Crystal record: AgAuHgO4 (P-1)

This crystal was modelled from Ag2HgO4 (I41/a; itself a constructed crystal) by replacing 50% of the Ag by Au in an ordered pattern.

The geometry is from r2SCAN (VASP, 520 eV cutoff) under symmetry constraints. Single-point runs followed with the hybrid HSE06 (VASP). Values from PBEsol (VASP) follow a separate relaxation.

Computing times, on virtual CPUs of a shared Intel Xeon server
Method | k-points | One run
r2SCAN (VASP) | 6×6×6 | not given
r2SCAN (GPAW) | 6×6×6 | 26 min on 8 CPUs
PBEsol (VASP) | 6×6×6 | not given
mBJ (VASP) | 6×6×6 | not given
TASK (GPAW) | 6×6×6 | 17 min on 8 CPUs
HSE12 (VASP) | 3×3×3 | not given
HSE06 (VASP) | 3×3×3 | not given
One run is the wall time to compute the 14-atom cell from scratch, at fixed geometry with those k-points, plus any analysis of its bands, orbitals and charges, which differs between methods. Semilocal runs correct the energies, forces and stresses of HSE12 (VASP) and HSE06 (VASP) for a coarse k-mesh, and a single run's time leaves them out.

Spin-orbit coupling is left out of the properties listed below, though the crystal holds Hg. The HSE06 k-mesh is coarse, which can put its gap about 0.05 eV off.

The crystal is triclinic (P-1). Its primitive cell in extended XYZ format, in Å:
14
Lattice="-3.0103 2.9916 5.1104 2.9849 -2.9993 5.1002 3.0116 3.0006 -5.1149" pbc="T T T"
O 0.934 1.746 -0.492
O -0.94 1.248 3.042
O 1.237 0.943 7.185
O -1.268 2.044 5.576
O 2.018 1.236 4.646
O 3.973 1.76 -2.11
O 1.756 2.035 2.075
O 4.234 0.961 0.461
Ag -0.003 1.497 1.275
Ag 1.49 2.994 3.823
Au -1.508 2.993 3.83
Au -0.002 4.493 1.273
Hg 2.996 0.024 2.547
Hg 2.995 2.971 -0.011

At 0 K, the machine-learned potential MACE-MPA-0 finds no imaginary vibration at the zone centre. Its r2SCAN energy of mixing from Ag2HgO4 and Au2HgO4 in the I41/a structure is −5 meV/atom.

Property | Method and value
Band gap (eV) | r2SCAN gives 0.80, HSE06 gives 1.80, PBEsol gives 0.56
Formation energy (eV/atom) | r2SCAN gives −0.263, PBEsol gives −0.253
Volume per atom (Å³) | r2SCAN gives 13.10, PBEsol gives 12.92
Harmonic-mean electron mass (m_e) | r2SCAN gives 1.325, PBEsol gives 1.235

In r2SCAN the gap is indirect; the valence edge is mainly O p and Au d; the conduction edge is mainly O p and Ag d. In GPAW, r2SCAN gives a formation energy of −0.205 eV/atom.